Relaxed structures from a DFT study of Ga on Zn's site next to Na on Zn's site in ZnO (P63mc)

They can include metastable forms, forms that only their symmetry keeps from distorting, and reference structures, such as a clean host or a free molecule. Many lattices were held, and may come from another functional. Learned potentials proposed many of the starting structures, and made any amorphous part.

A supercell with the defect (1 Ga, 1 Na, 70 O and 68 Zn atoms), relaxed in r2SCAN:
140
Lattice="0 11.2078 -5.2115 8.0885 -8.4059 -5.2115 -8.0885 -8.4059 -5.2115" pbc="T T T"
O 0.001 -9.334 -13.672
O 0.003 -3.75 -13.67
Zn -0.019 -7.479 -13.035
Zn -1.623 -4.662 -13.028
Zn 1.618 -4.661 -13.028
Zn -3.226 -1.865 -13.028
Zn -0.007 -1.871 -13.018
Zn 3.224 -1.866 -13.027
O 0.008 -13.092 -11.063
O -1.616 -10.271 -11.058
O 1.607 -10.27 -11.063
O 0.003 -7.462 -11.08
O -1.622 -4.668 -11.058
O 1.62 -4.7 -11.068
O 0.025 -1.921 -11.052
O 3.231 -1.872 -11.052
O -1.441 0.82 -11.122
O -5.091 0.881 -11.087
O 4.867 0.925 -11.056
O -3.23 -7.479 -11.049
O 3.203 -7.485 -11.039
O -3.241 -1.858 -11.049
O 1.662 0.93 -11.047
Zn -0.022 -14.935 -10.426
Zn -1.616 -12.145 -10.449
Zn 1.599 -12.124 -10.412
Zn -0.001 -9.329 -10.436
Zn 1.61 -6.55 -10.392
Zn -1.616 -6.535 -10.431
Zn 0.007 -3.767 -10.411
Zn -3.233 -3.728 -10.419
Zn 3.221 -3.736 -10.42
Zn -4.869 -0.961 -10.425
Zn -1.587 -0.953 -10.419
Zn 1.607 -0.934 -10.425
Zn 4.841 -0.941 -10.422
Ga -6.499 1.851 -10.44
Na -3.212 1.857 -10.444
Zn 0.015 1.853 -10.425
Zn 3.251 1.872 -10.422
Zn 6.43 1.892 -10.419
O -6.482 1.862 -8.561
O -1.614 -12.166 -8.481
O 0.012 -9.325 -8.474
O -4.867 -6.536 -8.457
O -1.602 -6.532 -8.468
O 4.847 -6.54 -8.474
O -6.471 -3.739 -8.455
O -4.864 -0.937 -8.451
O 6.469 1.873 -8.451
O 4.855 4.673 -8.455
O 1.605 -12.138 -8.441
O -3.234 -9.348 -8.424
O 3.23 -9.344 -8.444
O 1.613 -6.537 -8.427
O -3.236 -3.738 -8.442
O 0.003 -3.744 -8.439
O 3.225 -3.733 -8.442
O 6.475 -3.73 -8.448
O -1.614 -0.946 -8.436
O 1.618 -0.936 -8.443
O 4.853 -0.933 -8.447
O 0.006 1.865 -8.439
O 3.245 1.869 -8.444
O -4.866 4.671 -8.447
O -1.615 4.679 -8.44
O 1.618 4.665 -8.446
O -3.242 1.87 -8.252
Zn -4.859 -10.279 -7.838
Zn -1.592 -10.292 -7.823
Zn 1.605 -10.269 -7.805
Zn 4.84 -10.283 -7.823
Zn -3.226 -7.458 -7.818
Zn -0.01 -7.478 -7.801
Zn 3.239 -7.474 -7.827
Zn -4.854 -4.673 -7.817
Zn -1.617 -4.677 -7.805
Zn 1.614 -4.671 -7.8
Zn 4.849 -4.675 -7.849
Zn -6.474 -1.879 -7.822
Zn -3.236 -1.866 -7.817
Zn 0.001 -1.875 -7.813
Zn 3.235 -1.867 -7.814
Zn 6.466 -1.867 -7.821
Zn -4.838 0.92 -7.802
Zn -1.617 0.933 -7.809
Zn 1.619 0.935 -7.824
Zn 4.85 0.931 -7.811
Zn -3.231 3.74 -7.809
Zn -0.006 3.731 -7.824
Zn 3.237 3.739 -7.825
Zn -1.628 6.539 -7.828
Zn 1.628 6.529 -7.823
O 6.47 -7.468 -5.857
O -3.24 -7.291 -5.903
O 4.856 -4.669 -5.866
O -6.482 -7.574 -5.81
O 0.005 -7.473 -5.828
O 3.245 -7.471 -5.844
O -4.891 -4.651 -5.841
O 1.624 -4.671 -5.824
O -1.601 -4.636 -5.832
O -3.245 -1.872 -5.837
O 0.007 -1.866 -5.832
O 3.243 -1.865 -5.833
O -1.604 0.918 -5.808
O 1.624 0.939 -5.842
O -0.006 3.729 -5.84
O 3.245 3.738 -5.846
O -3.24 3.761 -5.813
O 1.6 6.514 -5.846
O -1.617 6.556 -5.844
O 0.029 9.392 -5.808
Zn -3.242 1.869 -5.264
Zn -4.835 -6.514 -5.208
Zn -1.619 -6.524 -5.215
Zn 1.621 -6.546 -5.214
Zn 4.85 -6.525 -5.221
Zn -3.246 -3.75 -5.224
Zn 0.013 -3.73 -5.199
Zn 3.246 -3.738 -5.218
Zn -4.862 -0.945 -5.207
Zn -1.623 -0.948 -5.211
Zn 1.622 -0.927 -5.226
Zn 4.859 -0.936 -5.193
Zn 0.002 1.865 -5.211
Zn 3.242 1.871 -5.221
Zn 1.616 4.649 -5.22
Zn -1.616 4.679 -5.219
Zn 0.001 7.45 -5.221
O -3.246 -3.742 -3.241
O 0.005 -3.73 -3.213
O 3.241 -3.742 -3.239
O -1.622 -0.944 -3.221
O 1.608 -0.929 -3.241
O 0.004 1.863 -3.22
Zn -0.003 -1.867 -2.632
Zn -1.633 0.935 -2.633
Zn 1.624 0.934 -2.633
Zn 0.001 3.74 -2.618
